Relaxed structures: amorphous Sc46Al33La21 oxide

A learned potential made each cell by melting and quenching, and DFT then relaxed it at 0 K.

A cell of the glass, with its volume free (Al13La8O60Sc19), relaxed in r2SCAN+rVV10:
100
Lattice="10.7933 0 0 0 10.7933 0 0 0 10.7933" pbc="T T T"
O 5.069 5.958 0.234
O 10.122 7.165 0.169
O 5.413 3.288 0.388
Sc 3.164 6.951 0.723
O 7.547 9.373 0.665
La 1.064 2.757 0.772
Al 5.954 1.688 0.905
O 9.797 3.799 0.854
O 4.545 0.446 0.984
O 2.157 5.144 0.978
O 7.552 5.233 1.138
Al 5.88 4.73 1.217
O 2.062 0.656 1.7
O 2.06 8.401 1.695
Sc 8.711 10.718 1.659
O 7.588 1.682 1.789
La 5.619 9.127 1.845
Sc 0.134 7.724 1.973
O 10.215 1.313 2.143
Al 3.585 1.275 2.414
O 3.248 3.074 2.433
Sc 9.096 2.903 2.513
Al 7.921 5.954 2.644
O 3.703 6.676 2.724
O 10.083 9.442 2.666
O 5.312 1.756 2.834
Sc 2.323 4.934 2.917
O 9.411 6.823 2.896
O 5.701 4.649 2.979
O 6.93 7.339 3.078
Sc 0.746 0.166 3.197
O 7.452 10.121 3.232
O 0.611 3.842 3.501
Al 2.623 7.963 3.502
Al 4.686 3.323 3.605
O 1.187 6.644 3.629
O 4.146 9.241 3.632
O 8.479 4.62 3.676
O 2.954 1.016 4.113
Sc 6.746 1.011 4.143
Sc 8.453 8.446 4.1
O 1.646 9.385 4.241
Sc 10.293 5.576 4.425
La 5.261 6.752 4.628
O 8.398 2.053 4.687
O 3.453 4.361 4.7
Al 3.189 10.193 4.775
O 0.349 1.131 4.94
O 5.666 2.741 5.086
Sc 1.524 2.741 5.247
Sc 7.505 3.806 5.24
O 3.201 7.474 5.249
O 9.618 7.253 5.456
O 7.046 8.106 5.74
O 6.183 0.004 5.765
O 8.916 10.077 5.778
O 0.724 4.77 5.96
O 6.24 5.167 6.057
Sc 2.269 5.986 6.104
La 0.257 8.972 6.219
Sc 9.622 1.234 6.311
Sc 4.559 3.868 6.448
O 8.937 4.541 6.391
Al 7.326 9.682 6.474
O 3.318 10.064 6.483
O 2.984 2.361 6.766
O 0.148 2.64 7.144
Al 10.426 4.316 7.305
O 1.423 7.324 7.336
O 3.546 5.287 7.354
La 7.752 6.428 7.397
La 4.82 0.838 7.45
O 0.182 0.101 7.633
O 8.093 1.653 7.89
O 5.448 3.086 8.12
La 3.474 8.34 8.143
O 5.445 7.117 8.213
O 7.223 9.776 8.24
Sc 1.643 1.582 8.278
O 9.995 8.526 8.555
O 10.314 5.378 8.712
Al 7.024 2.801 8.882
O 3.326 0.236 9.014
Al 7.903 0.345 9.122
O 7.792 4.3 9.152
Sc 0.632 7.083 9.218
Al 0.072 10.167 9.255
O 1.916 3.148 9.46
La 3.699 4.444 9.549
O 2.569 6.597 9.631
O 1.441 9.044 9.716
O 7.524 6.955 9.804
Al 5.765 7.181 9.911
O 6.737 1.363 10.006
O 0.973 0.746 10.081
Sc 8.713 8.462 10.133
O 9.29 10.578 10.087
Sc 8.984 5.176 10.433
O 4.578 8.407 10.562
Sc 2.599 10.417 10.763

A cell of the glass, with its volume free (Al13La9O60Sc18), relaxed in r2SCAN+rVV10:
100
Lattice="10.8973 0 0 0 10.8973 0 0 0 10.8973" pbc="T T T"
O 4.635 2.682 0.098
O 7.066 1.262 0.242
O 7.102 4.353 0.195
O 9.979 4.36 0.229
Sc 6.234 6.352 0.211
O 4.52 5.362 0.326
O 10.553 8.08 0.605
Al 3.23 1.733 0.67
O 8.248 6.967 0.77
La 7.235 9.515 0.753
O 3.292 8.603 0.893
La 0.173 10.363 0.993
Sc 0.123 2.88 1.429
La 2.685 6.24 1.515
Sc 5.462 3.991 1.568
Sc 8.545 4.865 1.595
O 5.786 7.862 1.801
O 8.796 10.632 1.996
O 1.146 4.419 2.127
Sc 7.49 1.444 2.209
O 8.941 2.945 2.308
O 3.165 1.719 2.411
O 6.746 5.443 2.416
Sc 9.934 7.533 2.486
O 5.903 10.582 2.488
O 0.501 1.198 2.621
Sc 4.245 9.171 2.65
O 5.834 2.52 2.898
O 4.01 4.662 2.945
O 0.873 6.896 3.108
Al 6.67 7.049 3.068
O 9.582 5.629 3.261
O 0.031 9.146 3.255
O 2.449 10.073 3.418
Al 2.012 0.898 3.463
O 3.3 7.554 3.513
Al 0.531 5.162 3.611
O 8.181 7.852 3.614
Al 1.653 8.438 3.822
Sc 4.154 2.899 3.939
O 7.781 1.267 4.226
Sc 6.02 0.169 4.433
Sc 9.104 2.898 4.438
La 9.353 10.344 4.41
O 10.848 3.773 4.528
O 6.034 6.857 4.69
O 4.935 9.312 4.739
Sc 4.008 5.889 4.78
O 2.448 1.772 4.973
O 1.806 5.43 4.997
Sc 8.477 6.162 5.138
O 10.159 1.481 5.51
O 4.598 4.12 5.466
O 7.312 9.919 5.524
O 4.997 1.402 5.637
O 8.089 4.25 5.55
O 1.688 8.254 5.635
Al 6.375 8.415 5.603
O 10.189 6.807 5.985
Al 1.067 6.645 6.059
Al 3.417 1.296 6.44
Sc 3.651 8.812 6.366
La 1.077 3.343 6.451
O 4.043 6.791 6.629
La 6.263 3.208 6.748
O 7.593 7.371 6.701
O 9.737 9.974 6.998
O 2.947 10.619 6.977
Al 9.923 0.843 7.101
O 5.537 8.854 7.184
O 3.124 2.63 7.554
O 1.368 5.858 7.624
Sc 9.493 7.956 7.623
O 0.577 1.086 7.84
O 8.507 1.547 7.814
Sc 5.703 6.876 7.846
La 7.166 10.426 7.998
Sc 1.319 10.039 8.129
O 5.703 4.904 8.289
O 0.415 8.245 8.485
O 2.938 8.507 8.565
O 5.944 1.763 8.664
O 0.154 3.344 8.748
Al 1.798 7.179 8.758
O 9.532 6.37 9.088
La 3.751 4.128 9.283
O 8.55 8.878 9.468
Al 0.723 1.707 9.566
Sc 0.109 5.093 9.579
O 5.553 7.566 9.728
La 8.389 2.766 9.856
O 5.892 10.221 9.889
O 1.304 10.834 9.912
O 1.896 6.016 10.092
Sc 4.074 9.225 10.114
Al 5.473 1.117 10.254
Al 9.321 7.553 10.369
O 10.24 1.56 10.748
O 3.896 0.327 10.784
O 1.834 2.511 10.794

A cell of the glass, with its volume free (Al14La8O60Sc18), relaxed in r2SCAN+rVV10:
100
Lattice="10.6975 0 0 0 10.6975 0 0 0 10.6975" pbc="T T T"
O 7.441 1.175 0.274
O 4.577 9.887 0.294
O 7.515 8.917 0.548
Sc 9.185 10.163 0.506
Sc 1.832 10.02 0.827
O 2.731 5.862 0.932
O 10.629 8.751 0.854
O 6.643 4.261 1.079
O 10.458 6.286 1.198
O 0.13 0.608 1.297
Sc 8.509 5.275 1.281
Sc 6.305 10.172 1.276
O 9.359 3.447 1.399
Sc 4.007 7.718 1.645
O 2.94 0.992 1.695
O 4.243 3.439 1.949
Sc 7.502 2.494 1.954
O 1.251 3.323 1.977
Sc 1.352 5.375 2.251
Al 2.799 2.52 2.519
O 2.658 9.121 2.506
O 8.771 9.995 2.537
O 5.014 6.138 2.619
Sc 10.009 7.895 2.603
O 6.282 0.938 2.714
O 8.207 6.812 2.714
O 5.638 8.806 2.682
Al 5.51 4.418 2.783
Al 10.31 3.084 2.919
Sc 10.422 0.354 3.344
O 8.869 1.896 3.329
O 0.984 7.009 3.397
Al 6.947 7.866 3.423
O 7.103 4.001 3.484
O 10.011 4.602 3.841
La 4.28 10.649 3.943
Al 1.908 8.456 4.022
O 0.196 9.186 4.016
O 0.537 2.044 4.11
O 2.073 4.808 4.147
Sc 7.668 0.325 4.177
O 3.297 2.207 4.254
O 3.52 7.577 4.329
Al 4.741 6.328 4.49
O 4.798 4.526 4.568
Sc 8.221 5.351 4.567
O 7.655 8.954 4.639
O 6.489 6.709 4.735
Al 3.216 3.815 4.946
Sc 0.593 5.862 5.174
O 9.421 0.312 5.279
O 2.522 9.699 5.276
O 9.457 6.868 5.439
O 6.229 0.984 5.473
Sc 9.5 8.97 5.598
O 5.047 9.274 5.947
La 10.009 2.521 6.016
O 1.641 7.313 6.147
Al 3.499 8.27 6.09
O 8.163 4.098 6.197
O 4.56 6.73 6.428
La 6.072 3.108 6.499
Sc 6.614 7.93 6.502
O 3.341 4.069 6.688
O 0.352 4.665 6.764
O 8.041 9.535 7.098
O 0.086 9.365 7.341
Sc 6.014 10.63 7.274
La 2.186 0.393 7.358
Al 4.19 5.437 7.523
Al 1.229 8.033 7.693
O 0.886 2.251 7.776
O 7.417 6.762 7.834
O 2.873 8.728 7.812
O 4.325 0.826 7.924
O 6.938 1.585 8.114
Sc 1.798 4.046 8.135
La 9.154 5.267 8.173
O 5.464 4.54 8.304
Al 9.319 9.803 8.26
O 5.871 8.9 8.449
O 3.053 5.912 8.763
O 0.57 7.207 9.109
O 8.994 3.219 9.238
O 9.409 0.539 9.27
Al 8.086 1.75 9.388
Sc 4.123 8.618 9.477
O 9.122 8.634 9.487
Sc 7.098 7.734 9.638
O 2.896 3.157 9.705
O 0.79 4.802 9.717
O 2.111 0.3 9.763
Al 1.88 6.333 10.077
La 4.157 1.437 10.252
O 8.547 6.309 10.287
La 0.432 2.461 10.396
Al 10.04 7.422 10.439
O 5.207 7.185 10.532
La 4.691 4.857 10.566
O 2.548 8.092 10.644

A cell of the glass, with its volume free (Al13La8O60Sc19), relaxed in r2SCAN+rVV10:
100
Lattice="10.7773 0 0 0 10.7773 0 0 0 10.7773" pbc="T T T"
O 2.535 5.619 0.387
Sc 10.118 2.523 0.538
O 9.996 8.764 0.467
Al 8.989 10.219 0.58
O 10.379 0.529 0.841
Al 7.898 4.71 1.044
Sc 1.224 9.898 1.136
O 4.971 6.232 1.15
O 2.875 0.316 1.328
Al 1.696 4.33 1.313
O 6.847 3.377 1.353
O 9.5 4.235 1.497
O 2.865 3.099 1.649
O 1.508 8.018 1.674
O 7.712 6.29 1.767
Sc 3.149 6.927 2.009
La 10.111 6.917 1.987
Sc 4.882 3.668 2.086
La 5.264 10.368 2.155
O 8.308 10.512 2.195
O 0.297 2.33 2.565
O 6.596 8.477 2.644
O 0.92 5.088 2.722
Sc 2.29 1.568 2.896
O 4.638 1.807 3.038
Sc 5.999 6.539 2.982
Sc 9.87 0.713 3.079
O 3.517 5.397 3.224
O 0.968 10.636 3.229
O 3.93 8.313 3.299
Sc 10.06 3.854 3.418
O 5.997 4.485 3.478
O 9.702 8.326 3.729
O 8.521 2.39 3.8
Sc 7.894 9.23 3.956
Al 7.351 3.744 4.204
O 8.576 4.99 4.347
O 2.602 2.794 4.54
Sc 2.114 4.754 4.466
O 6.578 0.017 4.599
O 5.431 6.688 4.917
Al 3.926 7.592 4.91
Sc 4.57 2.185 5.016
O 9.414 10.744 5.008
La 0.622 9.121 5.07
O 0.176 4.104 5.177
O 2.259 7.049 5.27
Sc 7.914 1.269 5.477
O 4.15 0.383 5.63
O 6.526 2.984 5.635
O 7.237 8.476 5.81
Sc 9.434 5.176 6.197
O 10.555 6.796 6.207
Sc 5.667 9.971 6.331
O 4.312 8.362 6.471
O 1.628 0.095 6.57
O 8.975 2.706 6.712
O 2.136 4.826 6.678
Al 1.407 6.466 6.736
La 0.56 2.454 6.768
Sc 6.078 6.923 6.779
O 3.725 2.526 6.964
O 5.083 4.957 7.015
Al 3.216 0.809 7.144
O 7.624 5.43 7.139
Al 6.55 3.992 7.196
O 7.198 0.416 7.334
Al 3.604 4.195 7.439
La 8.613 9.203 7.563
O 0.14 9.084 7.727
O 10.317 4.679 8.186
O 6.244 8.646 8.232
O 4.351 10.713 8.221
O 10.164 0.815 8.308
Al 0.893 10.629 8.326
Sc 8.409 1.767 8.412
O 1.699 6.908 8.431
O 1.991 1.34 8.557
O 6.621 2.945 8.593
La 3.645 8.46 8.847
O 8.935 7.381 8.927
O 3.142 4.316 9.101
Al 9.208 5.661 9.224
O 4.859 6.564 9.317
Sc 1.249 5.059 9.372
Sc 6.043 10.519 9.403
Sc 0.139 8.009 9.511
O 1.527 9.644 9.791
O 7.95 10.107 9.959
O 7.807 5.155 10.123
La 3.34 1.914 10.305
O 8.411 2.325 10.331
Al 6.551 2.808 10.431
Al 4.177 5.306 10.355
O 10.602 6.124 10.367
La 6.737 7.477 10.52
O 5.674 1.227 10.694
O 0.954 3.479 10.681
O 4.931 3.746 10.723
O 5.11 9.256 10.711

A cell of the glass, with its volume free (Al13La9O60Sc18), relaxed in r2SCAN+rVV10:
100
Lattice="11.0001 0 0 0 11.0001 0 0 0 11.0001" pbc="T T T"
Sc 9.204 7.974 0.073
O 5.384 6.69 0.197
Sc 10.821 10.667 0.323
La 3.804 4.921 0.415
La 2.835 8.811 0.416
O 1.784 6.769 0.486
O 3.261 1.724 0.587
O 9.905 6.051 0.592
Al 8.532 4.938 0.741
O 9.203 3.332 0.785
Sc 1.466 2.516 1.137
O 6.764 10.884 1.084
O 7.687 8.092 1.354
O 9.423 0.614 1.542
O 1.527 10.468 1.456
O 5.469 3.317 1.662
O 10.323 8.985 1.702
La 5.047 1.083 1.908
Sc 5.947 7.255 2.024
Sc 8.302 9.953 2.022
Al 9.566 2.245 2.131
O 2.322 4.182 2.056
O 7.58 5.343 2.187
La 0.594 5.989 2.395
O 4.499 8.705 2.418
O 4.229 6.119 2.613
O 0.207 2.476 2.708
O 1.783 8.13 2.768
Al 0.721 9.545 2.755
Sc 6.618 3.647 3.26
O 8.45 2.521 3.442
Al 3.333 7.491 3.363
Sc 3.374 4.451 3.719
Al 8.057 6.136 3.718
O 7.574 10.246 3.825
O 6.028 1.719 3.943
O 9.719 6.546 3.959
O 6.687 7.2 4.032
O 0.445 10.576 4.109
O 2.18 5.988 4.218
O 3.069 2.461 4.373
O 5.175 4.247 4.547
Sc 7.921 1.03 4.634
La 5.56 9.394 4.705
O 7.735 4.779 4.803
La 0.884 1.815 4.996
O 3.624 8.103 4.986
Sc 4.745 2.211 5.445
O 0.214 8.351 5.471
Al 10.148 6.978 5.614
O 9.526 0.314 5.69
Al 10.898 10.081 5.806
O 10.198 3.479 5.875
Sc 1.984 7.209 5.88
O 4.93 0.253 6.044
Al 8.482 3.727 5.995
La 5.912 5.975 6.205
O 7.725 2.157 6.411
O 0.31 5.919 6.394
O 1.198 0.014 6.632
O 8.796 7.133 6.733
O 6.242 8.55 6.8
O 3.532 6.213 6.924
O 4.97 3.425 7.027
O 1.801 3.503 7.02
Al 0.246 4.285 7.033
O 7.917 4.647 7.404
Sc 8.989 0.911 7.568
O 10.065 9.619 7.551
Sc 8.038 8.801 7.706
O 1.746 7.979 7.813
Sc 3.379 4.321 7.886
O 10.666 1.82 8.132
La 4.944 10.318 8.107
O 7.42 10.646 8.298
Al 3.198 7.147 8.435
Sc 1.191 0.556 8.54
Sc 8.969 5.984 8.451
Al 0.276 8.678 8.499
O 5.53 5.683 8.579
O 10.495 4.607 8.656
O 3.128 0.755 8.821
La 6.502 3.305 8.787
O 2.594 5.702 9.276
O 10.435 7.347 9.317
O 7.714 7.565 9.306
O 3.998 8.442 9.295
O 8.412 1.93 9.448
O 4.129 3.411 9.587
O 0.906 9.811 9.706
Al 6.421 6.463 9.837
O 5.582 1.077 9.91
Sc 10.278 2.845 9.875
Al 3.933 1.735 9.984
Sc 0.704 5.769 10.075
O 7.663 5.151 10.203
Sc 7.559 0.308 10.29
O 9.043 9.906 10.517
O 0.478 1.417 10.605
O 0.845 3.978 10.888

A cell of the glass, with its volume free (Al13La8O60Sc19), relaxed in r2SCAN+rVV10:
100
Lattice="10.8825 0 0 0 10.8825 0 0 0 10.8825" pbc="T T T"
La 5.385 2.686 0.029
Sc 6.472 6.71 0.172
O 3.115 1.859 0.443
O 8.39 6.482 0.533
Al 2.618 0.196 0.625
O 3.854 9.837 0.7
La 1.379 3.316 1.027
O 5.549 5.025 0.963
Al 3.832 5.658 0.951
O 6.521 0.051 1.175
Sc 10.12 6.821 1.548
O 9.137 8.907 1.581
O 1.352 10.6 1.776
O 3.28 7.083 1.923
O 6.081 7.875 1.857
O 0.427 5.179 2.13
O 3.237 4.452 2.2
O 6.052 2.73 2.337
Sc 7.358 9.26 2.42
Al 6.059 0.968 2.641
La 9.76 0.438 2.814
O 0.784 7.729 2.761
O 0.035 2.516 2.863
La 7.013 4.926 3.005
Al 1.44 9.366 3.016
O 4.324 1.023 3.061
Sc 2.081 5.988 3.185
Sc 4.55 8.099 3.228
O 9.188 6.289 3.263
Sc 4.163 3.089 3.505
O 7.492 0.492 3.582
Sc 10.208 4.618 3.754
O 2.933 9.265 3.894
O 5.573 9.698 3.981
O 8.523 3.627 4.082
O 0.144 9.783 4.134
O 8.319 8.906 4.274
O 2.167 3.365 4.361
Sc 10.21 7.863 4.404
Al 0.648 2.261 4.51
O 3.564 6.677 4.547
O 6.244 6.876 4.478
O 5.275 4.443 4.552
Sc 3.865 0.011 4.748
O 0.808 6.016 4.889
O 10.124 1.178 5.044
O 1.815 1.101 5.258
O 4.328 2.176 5.329
Al 4.985 5.966 5.319
Al 7.566 7.666 5.277
Sc 6.909 10.437 5.418
O 10.752 3.596 5.547
O 8.948 6.743 5.773
Al 2.736 2.51 5.924
Sc 8.846 2.717 5.952
Sc 0.496 10.587 6.136
Al 0.862 4.849 6.239
La 2.432 7.7 6.444
O 0.011 8.431 6.416
O 5.129 10.874 6.392
O 7.625 1.126 6.6
O 7.038 8.734 6.569
O 2.497 9.911 6.693
O 7.411 4.009 6.866
O 2.339 4.071 6.874
O 4.811 6.531 6.97
La 5.707 2.508 7.171
Al 9.88 7.168 7.182
O 0.12 5.812 7.508
O 3.119 1.76 7.611
O 10.776 0.414 7.846
O 9.425 2.817 7.961
Sc 3.898 10.661 7.969
Sc 6.437 7.852 8.228
Al 2.726 3.225 8.44
O 8.756 7.339 8.477
O 2.414 6.798 8.576
Sc 8.065 4.566 8.698
Sc 4.272 5.857 8.818
O 4.648 8.964 8.768
La 8.307 0.839 8.854
O 4.271 3.837 8.965
O 6.439 5.951 9.065
O 5.486 0.691 9.277
Al 10.49 3.037 9.289
O 1.284 3.506 9.294
Al 0.248 0.135 9.533
O 7.199 2.947 9.502
Sc 0.766 5.689 9.511
O 9.922 4.575 9.902
O 9.676 10.073 9.855
O 1.889 10.534 9.921
O 7.004 8.625 10.056
Sc 9.066 8.259 10.277
O 10.541 1.646 10.358
O 4.435 6.871 10.524
Sc 5.521 9.946 10.516
O 0.128 7.323 10.557
La 2.479 8.146 10.6
O 2.367 5.342 10.795
